Relaxed structures from a DFT study of Cl substituting for Sc at the coincidence interface of Al3Sc(111) with N-terminated WC-type TaN(0001)

They can include metastable forms and reference structures, such as a clean host or a free molecule. Learned potentials proposed many of the starting structures, and made any amorphous part.

A periodic cell (Al54ClN48Sc17Ta36), relaxed in r2SCAN with the first 36 atoms held:
156
Lattice="8.6688 5.0049 0 -8.6688 5.0049 0 -2.8896 1.6683 22.9648" pbc="T T T"
Ta -2.89 1.668 19.296
Ta -7.229 4.173 19.303
Ta -4.33 4.173 19.303
Ta -1.45 4.173 19.303
Ta 1.45 4.173 19.303
Ta -8.669 6.667 19.303
Ta -5.779 6.673 19.296
Ta -2.89 6.667 19.303
Ta 0 6.673 19.296
Ta 2.89 6.667 19.303
Ta -4.339 9.178 19.303
Ta -1.44 9.178 19.303
N -5.779 3.336 20.667
N -2.89 3.285 20.737
N 0 3.336 20.667
N -10.158 5.864 20.737
N -7.18 5.864 20.737
N -4.378 5.864 20.737
N -1.401 5.864 20.737
N 1.401 5.864 20.737
N 4.379 5.864 20.737
N -5.779 8.29 20.737
N -2.89 8.341 20.667
N 0 8.29 20.737
Al -4.363 2.518 21.874
Al -1.417 2.518 21.874
Al -5.779 4.972 21.874
Al 0 4.972 21.874
Al -7.252 7.523 21.874
Al -4.307 7.523 21.874
Al -1.473 7.523 21.874
Al 1.473 7.523 21.874
Al -2.89 9.977 21.874
Sc -8.669 5.004 22.115
Sc -2.89 5.004 22.115
Sc 2.89 5.004 22.115
Sc -5.78 6.671 1.333
Sc 0 6.67 1.321
Sc 5.778 6.671 1.321
Al -0.001 1.642 1.437
Al -4.316 4.181 1.441
Al -1.469 4.183 1.434
Al 1.462 4.181 1.442
Al 4.314 4.182 1.438
Al -2.889 6.648 1.438
Al 2.89 6.643 1.435
Al -1.424 9.187 1.436
Al 1.423 9.187 1.438
Al -1.451 2.498 3.771
Al 1.453 2.497 3.796
Sc -8.666 5.004 3.78
Al -5.779 5.011 3.796
Sc -2.892 5.006 3.781
Al 0.001 5.011 3.773
Sc 2.89 4.999 3.78
Al 5.779 5.01 3.774
Al -4.341 7.502 3.796
Al -1.438 7.501 3.774
Al 1.44 7.502 3.771
Al 4.341 7.503 3.771
Al -1.444 0.841 6.132
Al -2.897 3.331 6.131
Al -1.444 5.847 6.132
Al 1.436 5.834 6.13
Al 4.344 5.833 6.13
Al 0.009 8.336 6.132
Sc -0.013 3.344 6.175
Al 2.89 3.291 6.224
Al -7.186 5.86 6.224
Al -4.372 5.86 6.226
Sc -2.874 8.349 6.174
Sc 2.891 8.325 6.175
Sc -2.887 1.668 8.467
Al -0.007 1.685 8.523
Al -4.343 4.156 8.522
Al -1.431 4.165 8.512
Al 1.427 4.168 8.523
Al 4.356 4.169 8.524
Al -2.88 6.69 8.523
Sc 0.002 6.675 8.469
Al 2.892 6.688 8.512
Al -1.455 9.17 8.51
Al 1.456 9.164 8.524
Cl -5.778 6.671 9.434
Sc -2.861 4.99 10.772
Sc 2.891 5.036 10.771
Sc -0.026 9.995 10.771
Al -4.274 2.475 10.898
Al -1.498 2.466 10.898
Al 1.336 2.567 10.943
Al -5.778 4.878 10.944
Al 0.006 5.071 10.898
Al 5.776 5.071 10.898
Al -1.388 7.471 10.899
Al 1.386 7.48 10.898
Al -4.223 7.572 10.941
N -7.178 5.866 12.031
N -4.379 5.866 12.031
N -5.778 8.29 12.03
N -2.891 3.296 12.112
N -0.034 3.358 12.053
N -10.148 5.863 12.112
N -1.409 5.863 12.112
N 1.409 5.858 12.112
N 4.373 5.859 12.111
N 0.003 8.301 12.113
N 2.891 8.302 12.053
N -2.853 8.363 12.053
Ta -2.889 1.669 13.523
Ta -7.225 4.173 13.494
Ta -4.332 4.173 13.494
Ta -1.45 4.175 13.505
Ta 1.448 4.171 13.493
Ta -8.667 6.671 13.493
Ta -5.779 6.674 13.48
Ta -2.89 6.671 13.493
Ta 0.001 6.673 13.523
Ta 2.89 6.666 13.505
Ta -4.337 9.176 13.493
Ta -1.438 9.18 13.505
N -5.779 3.336 14.949
N 0 3.337 14.949
N -7.224 5.839 14.944
N -4.334 5.839 14.943
N -5.779 8.341 14.943
N -2.889 8.342 14.949
N -2.891 3.343 14.958
N -10.107 5.837 14.958
N -1.451 5.837 14.958
N 1.45 5.834 14.958
N 4.33 5.835 14.958
N 0.002 8.348 14.958
Ta -2.89 1.668 16.406
Ta -7.223 4.172 16.399
Ta -4.336 4.172 16.399
Ta -1.445 4.171 16.403
Ta 1.446 4.169 16.399
Ta -8.667 6.673 16.399
Ta -5.779 6.673 16.395
Ta -2.891 6.673 16.399
Ta 0 6.673 16.406
Ta 2.89 6.672 16.403
Ta -4.335 9.174 16.398
Ta -1.444 9.176 16.403
N -5.779 3.337 17.844
N -2.89 3.34 17.849
N 0.001 3.336 17.844
N -10.11 5.838 17.85
N -7.225 5.838 17.847
N -4.333 5.838 17.847
N -1.448 5.838 17.85
N 1.448 5.836 17.85
N 4.332 5.836 17.849
N -5.779 8.343 17.847
N -2.89 8.341 17.844
N 0.001 8.345 17.849

A periodic cell (Al54ClN48Sc17Ta36), relaxed in r2SCAN with the first 36 atoms held:
156
Lattice="8.6688 5.0049 0 -8.6688 5.0049 0 -2.8896 1.6683 22.9648" pbc="T T T"
Ta -2.89 1.668 19.296
Ta -7.229 4.173 19.303
Ta -4.33 4.173 19.303
Ta -1.45 4.173 19.303
Ta 1.45 4.173 19.303
Ta -8.669 6.667 19.303
Ta -5.779 6.673 19.296
Ta -2.89 6.667 19.303
Ta 0 6.673 19.296
Ta 2.89 6.667 19.303
Ta -4.339 9.178 19.303
Ta -1.44 9.178 19.303
N -5.779 3.336 20.667
N -2.89 3.285 20.737
N 0 3.336 20.667
N -10.158 5.864 20.737
N -7.18 5.864 20.737
N -4.378 5.864 20.737
N -1.401 5.864 20.737
N 1.401 5.864 20.737
N 4.379 5.864 20.737
N -5.779 8.29 20.737
N -2.89 8.341 20.667
N 0 8.29 20.737
Al -4.363 2.518 21.874
Al -1.417 2.518 21.874
Al -5.779 4.972 21.874
Al 0 4.972 21.874
Al -7.252 7.523 21.874
Al -4.307 7.523 21.874
Al -1.473 7.523 21.874
Al 1.473 7.523 21.874
Al -2.89 9.977 21.874
Sc -8.669 5.004 22.115
Sc -2.89 5.004 22.115
Sc 2.89 5.004 22.115
Sc -2.87 1.675 1.303
Sc -5.761 6.681 1.304
Sc 0.014 6.678 1.305
Al 0.021 1.645 1.414
Al -7.237 4.194 1.41
Al -4.29 4.193 1.408
Al -1.449 4.194 1.414
Al 1.484 4.19 1.415
Al 4.329 4.196 1.415
Al 2.905 6.645 1.41
Al -2.87 6.653 1.414
Al -1.408 9.196 1.415
Al -4.296 2.506 3.717
Al -1.407 2.512 3.717
Al 1.488 2.505 3.737
Sc -8.643 5.013 3.749
Al -5.754 5.03 3.72
Sc -2.86 5.018 3.749
Al 0.025 5.026 3.739
Al 5.806 5.035 3.736
Al -4.306 7.528 3.718
Al -1.41 7.511 3.736
Al 1.446 7.503 3.712
Sc 2.914 5.016 3.751
Al -2.809 3.301 6.048
Sc 2.872 8.327 6.037
Al -1.408 0.855 6.099
Sc 0.068 3.342 6.1
Al 2.93 3.349 6.098
Al -7.196 5.846 6.1
Al -1.427 5.843 6.121
Al -4.318 5.914 6.056
Al 1.456 5.857 6.092
Al 4.357 5.852 6.102
Al 0.026 8.332 6.09
Sc -2.846 8.391 6.098
Al -4.277 4.184 8.016
Al 0.035 1.691 8.481
Al -7.153 4.179 8.501
Al -1.332 4.161 8.462
Al 1.473 4.179 8.471
Al 4.374 4.18 8.482
Sc 5.831 6.641 8.474
Sc -5.774 6.719 8.475
Sc 0.038 6.688 8.489
Al 2.939 6.722 8.499
Al -2.834 6.769 8.456
Al -1.416 9.185 8.469
Cl -3.73 4.533 10.073
Sc 2.887 5.014 10.777
Sc 0.006 10.002 10.776
Al 1.482 2.489 10.93
Al 5.786 5.043 10.932
Al -0.103 5.077 10.946
Al -1.432 7.381 10.946
Al 1.407 7.485 10.924
Al -4.231 2.458 11.047
Al -1.544 2.518 10.973
Al -4.37 7.415 10.976
Al -5.771 5.116 11.053
N -5.768 3.343 11.989
N -0.018 3.342 11.969
N -2.893 8.323 11.969
N 4.364 5.832 12.121
N -7.217 5.869 12.122
N -1.419 5.854 12.133
N 1.414 5.858 12.095
N -5.79 8.313 12.103
N 0.001 8.305 12.095
N -1.475 10.85 12.103
N -2.881 3.246 12.207
N -4.41 5.894 12.209
Ta -4.324 4.177 13.506
Ta -1.466 4.174 13.489
Ta 1.437 4.179 13.495
Ta -8.68 6.67 13.506
Ta -2.898 6.654 13.49
Ta 0.001 6.674 13.523
Ta 2.886 6.668 13.507
Ta -4.343 9.169 13.506
Ta -1.442 9.165 13.495
Ta 1.438 9.175 13.508
Ta 5.782 6.648 13.556
Ta -5.801 6.689 13.557
N -2.891 3.334 14.97
N -0.008 3.338 14.955
N -7.24 5.833 14.974
N -4.337 5.839 14.971
N -1.451 5.836 14.957
N 1.447 5.834 14.964
N 4.321 5.829 14.974
N -2.892 8.334 14.955
N -0.003 8.345 14.964
N 2.888 8.34 14.958
N -5.786 8.355 14.973
N -1.437 10.832 14.973
Ta -4.337 4.169 16.405
Ta -1.447 4.17 16.401
Ta 1.44 4.17 16.403
Ta -8.672 6.673 16.406
Ta -5.784 6.673 16.417
Ta -2.891 6.672 16.401
Ta -0.002 6.672 16.407
Ta 2.887 6.672 16.405
Ta 5.777 6.669 16.416
Ta -4.336 9.173 16.406
Ta -1.447 9.171 16.403
Ta 1.443 9.173 16.406
N -0.002 3.336 17.849
N -2.89 8.34 17.849
N 2.888 8.34 17.849
N -2.891 3.339 17.855
N -7.23 5.836 17.855
N -4.333 5.836 17.854
N -1.448 5.837 17.853
N 1.446 5.837 17.854
N 4.329 5.835 17.855
N -5.781 8.345 17.855
N -0.001 8.343 17.854
N -1.443 10.84 17.855

A slab (Al54ClN48Sc17Ta36), relaxed in r2SCAN with the first 36 atoms held:
156
Lattice="8.6688 5.0049 0 -8.6688 5.0049 0 0 0 34.59" pbc="T T F"
Ta 0 1.662 13.432
Ta -7.229 4.173 13.432
Ta -4.33 4.173 13.432
Ta -1.45 4.173 13.432
Ta 1.45 4.173 13.432
Ta 4.33 4.173 13.432
Ta 7.229 4.173 13.432
Ta -5.779 6.672 13.426
Ta -2.89 6.667 13.432
Ta 0 6.672 13.426
Ta 2.89 6.667 13.432
Ta 5.779 6.672 13.426
N -5.779 3.336 14.796
N 0 3.336 14.796
N 5.779 3.336 14.796
N -1.489 0.859 14.867
N 1.489 0.859 14.867
N -2.89 3.285 14.867
N 2.89 3.285 14.867
N -4.378 5.864 14.867
N -1.401 5.864 14.867
N 1.401 5.864 14.867
N 4.379 5.864 14.867
N 0 8.29 14.867
Al -4.363 2.518 16.003
Al -1.417 2.518 16.003
Al 1.417 2.518 16.003
Al 4.362 2.518 16.003
Al -5.779 4.972 16.003
Al 0 4.972 16.003
Al 5.779 4.972 16.003
Al -1.473 7.523 16.003
Al 1.473 7.523 16.003
Sc 0 -0.001 16.244
Sc -2.89 5.004 16.244
Sc 2.89 5.004 16.244
N -1.448 0.842 6.5
N 1.441 0.842 6.5
N -5.783 3.344 6.5
N -2.893 3.344 6.5
N -0.003 3.344 6.5
N 2.886 3.344 6.5
N 5.776 3.344 6.5
N -4.338 5.847 6.5
N -1.448 5.847 6.5
N 1.441 5.847 6.5
N 4.331 5.847 6.5
N -0.003 8.349 6.5
Ta -2.889 1.667 7.559
Ta 0.001 1.667 7.558
Ta -7.223 4.169 7.558
Ta -4.333 4.169 7.558
Ta -1.444 4.169 7.558
Ta 1.446 4.169 7.558
Ta 4.335 4.169 7.558
Ta -5.778 6.672 7.559
Ta -2.889 6.672 7.558
Ta 0.001 6.672 7.559
Ta 2.891 6.672 7.558
Ta -1.444 9.174 7.558
N -2.889 3.334 9.135
N 0.001 3.334 9.134
N 2.891 3.335 9.135
N -7.223 5.837 9.135
N -4.333 5.837 9.135
N -1.444 5.837 9.135
N 1.446 5.837 9.135
N 4.335 5.837 9.135
N 7.225 5.837 9.135
N -2.888 8.339 9.134
N 0.001 8.339 9.135
N 2.891 8.339 9.134
Ta -2.89 1.668 10.535
Ta 0 1.668 10.534
Ta 2.89 1.667 10.535
Ta -7.224 4.17 10.534
Ta -4.335 4.17 10.534
Ta -1.445 4.17 10.534
Ta 1.445 4.17 10.534
Ta 4.335 4.17 10.534
Ta 7.224 4.17 10.534
Ta -2.889 6.673 10.534
Ta 0 6.672 10.535
Ta 2.89 6.673 10.534
N -1.442 0.832 11.996
N -5.779 3.336 11.991
N -2.89 3.338 11.996
N 0 3.336 11.991
N 2.89 3.338 11.996
N -7.226 5.837 11.996
N -4.332 5.837 11.996
N -1.447 5.837 11.996
N 1.448 5.837 11.996
N 4.332 5.837 11.996
N -2.889 8.341 11.991
N 0 8.343 11.996
Sc -0.001 3.336 18.414
Sc -2.888 8.341 18.415
Sc 2.889 8.34 18.416
Al -1.468 0.849 18.528
Al 1.471 0.851 18.532
Al -2.891 3.305 18.524
Al 2.888 3.304 18.53
Al -4.362 5.855 18.533
Al -1.421 5.855 18.525
Al 1.418 5.854 18.525
Al 4.362 5.855 18.523
Al 0 8.311 18.523
Al -0.003 1.676 20.86
Sc 2.888 1.67 20.884
Al -7.22 4.169 20.863
Al -4.344 4.168 20.865
Al -1.446 4.168 20.858
Al 1.436 4.168 20.857
Al 4.339 4.169 20.856
Al 7.219 4.169 20.86
Al -2.89 6.681 20.861
Sc -0.001 6.674 20.864
Al 2.889 6.683 20.853
Sc 5.776 6.673 20.863
Sc 0.012 0.01 23.244
Al -4.347 2.513 23.216
Al -1.444 2.505 23.218
Al 1.434 2.516 23.238
Al 4.341 2.515 23.238
Sc -2.909 5.015 23.243
Al -0.003 5.005 23.219
Sc 2.885 5.004 23.22
Al 5.776 5.005 23.218
Al -1.452 7.508 23.22
Al 1.451 7.519 23.218
Al -5.782 5.011 23.257
Al -1.429 0.836 25.594
Al -2.907 3.35 25.574
Sc -0.034 3.355 25.552
Sc 5.802 3.355 25.554
Al -1.473 5.84 25.596
Al 1.465 5.813 25.602
Al 4.303 5.813 25.6
Sc 2.884 8.326 25.578
Al 0.005 8.353 25.575
Al 2.884 3.316 25.703
Al 1.466 0.855 25.774
Al -4.365 5.858 25.773
Al -0.112 1.641 27.917
Al -2.792 6.646 27.922
Sc 0.014 6.68 27.884
Sc 5.751 6.68 27.879
Al -4.259 4.185 28.015
Al 1.485 4.229 27.957
Al 4.284 4.231 27.952
Al 2.886 6.637 28.011
Al 1.352 9.188 28.014
Al -1.487 4.185 28.08
Al -1.42 9.189 28.083
Cl -5.789 5.03 29.608

A slab (Al54ClN48Sc17Ta36), relaxed in r2SCAN with the first 36 atoms held:
156
Lattice="8.6688 5.0049 0 -8.6688 5.0049 0 0 0 34.59" pbc="T T F"
Ta 0 1.662 13.432
Ta -7.229 4.173 13.432
Ta -4.33 4.173 13.432
Ta -1.45 4.173 13.432
Ta 1.45 4.173 13.432
Ta 4.33 4.173 13.432
Ta 7.229 4.173 13.432
Ta -5.779 6.672 13.426
Ta -2.89 6.667 13.432
Ta 0 6.672 13.426
Ta 2.89 6.667 13.432
Ta 5.779 6.672 13.426
N -5.779 3.336 14.796
N 0 3.336 14.796
N 5.779 3.336 14.796
N -1.489 0.859 14.867
N 1.489 0.859 14.867
N -2.89 3.285 14.867
N 2.89 3.285 14.867
N -4.378 5.864 14.867
N -1.401 5.864 14.867
N 1.401 5.864 14.867
N 4.379 5.864 14.867
N 0 8.29 14.867
Al -4.363 2.518 16.003
Al -1.417 2.518 16.003
Al 1.417 2.518 16.003
Al 4.362 2.518 16.003
Al -5.779 4.972 16.003
Al 0 4.972 16.003
Al 5.779 4.972 16.003
Al -1.473 7.523 16.003
Al 1.473 7.523 16.003
Sc 0 -0.001 16.244
Sc -2.89 5.004 16.244
Sc 2.89 5.004 16.244
N -1.448 0.842 6.5
N 1.442 0.842 6.5
N -5.783 3.344 6.499
N -2.893 3.344 6.499
N -0.004 3.344 6.499
N 2.886 3.344 6.5
N 5.776 3.344 6.499
N -4.338 5.847 6.5
N -1.448 5.847 6.5
N 1.441 5.847 6.5
N 4.331 5.847 6.499
N -0.004 8.349 6.5
Ta -2.889 1.667 7.559
Ta 0.001 1.667 7.557
Ta -7.223 4.169 7.557
Ta -4.333 4.169 7.557
Ta -1.444 4.169 7.557
Ta 1.446 4.169 7.557
Ta 4.335 4.169 7.557
Ta -5.778 6.672 7.559
Ta -2.889 6.672 7.557
Ta 0.001 6.672 7.559
Ta 2.891 6.672 7.557
Ta -1.444 9.174 7.557
N -2.889 3.334 9.135
N 0.001 3.334 9.134
N 2.891 3.334 9.135
N -7.223 5.837 9.135
N -4.333 5.837 9.135
N -1.444 5.837 9.135
N 1.446 5.837 9.135
N 4.335 5.837 9.135
N 7.225 5.837 9.135
N -2.888 8.339 9.134
N 0.001 8.339 9.135
N 2.891 8.339 9.134
Ta -2.89 1.667 10.534
Ta 0 1.668 10.534
Ta 2.89 1.667 10.535
Ta -7.224 4.17 10.534
Ta -4.334 4.17 10.534
Ta -1.445 4.17 10.534
Ta 1.445 4.17 10.534
Ta 4.335 4.17 10.534
Ta 7.224 4.17 10.534
Ta -2.889 6.673 10.534
Ta 0 6.672 10.535
Ta 2.89 6.673 10.534
N -1.442 0.832 11.996
N -5.779 3.336 11.99
N -2.889 3.338 11.996
N 0 3.336 11.991
N 2.89 3.338 11.996
N -7.226 5.837 11.996
N -4.332 5.837 11.995
N -1.447 5.837 11.996
N 1.448 5.837 11.996
N 4.332 5.837 11.995
N -2.889 8.341 11.99
N 0 8.343 11.996
Sc -5.778 3.336 18.419
Sc 0 3.336 18.428
Sc 5.777 3.338 18.418
Al -1.469 0.849 18.522
Al 1.472 0.851 18.524
Al -2.89 3.305 18.519
Al 2.887 3.306 18.526
Al -4.357 5.856 18.527
Al -1.421 5.856 18.528
Al 1.421 5.853 18.531
Al 4.356 5.855 18.523
Al 0 8.305 18.52
Sc 5.774 6.675 20.847
Al 0.002 1.681 20.864
Sc 2.889 1.669 20.866
Al -7.212 4.167 20.857
Al -4.335 4.17 20.854
Al -1.435 4.17 20.869
Al 1.438 4.169 20.888
Al 4.327 4.166 20.863
Al 7.218 4.173 20.852
Al -2.888 6.689 20.863
Sc -0.003 6.677 20.873
Al 2.882 6.679 20.867
Al -4.344 2.515 23.206
Al -1.424 2.52 23.233
Al 4.32 2.515 23.248
Sc -8.647 4.998 23.203
Al -5.768 5.006 23.24
Sc -2.883 5.036 23.216
Al 5.772 4.988 23.194
Al 1.448 7.497 23.246
Al 1.403 2.526 23.302
Al -0.002 4.963 23.317
Sc 2.901 5.021 23.253
Al -1.439 7.514 23.254
Al 7.213 5.782 25.443
Al -2.943 3.414 25.495
Sc -5.772 3.332 25.575
Sc 5.777 3.363 25.583
Al -4.273 5.844 25.632
Al 4.331 5.846 25.636
Al -7.154 5.862 25.587
Al -1.419 5.855 25.646
Al 0.024 8.434 25.642
Al 2.828 3.368 25.662
Al 1.428 5.779 25.667
Cl -0.616 2.793 26.55
Sc -2.793 1.741 27.877
Al -4.224 4.212 28.014
Al -7.196 4.256 28.043
Al 7.322 4.271 28.047
Sc -5.693 6.698 27.951
Sc 0.054 6.761 27.955
Al 4.376 4.221 28.067
Al -2.821 6.736 28.087
Al 2.951 6.716 28.071
Al 1.549 4.256 28.189
Al -1.467 4.355 28.551
Al 0.111 1.661 28.689
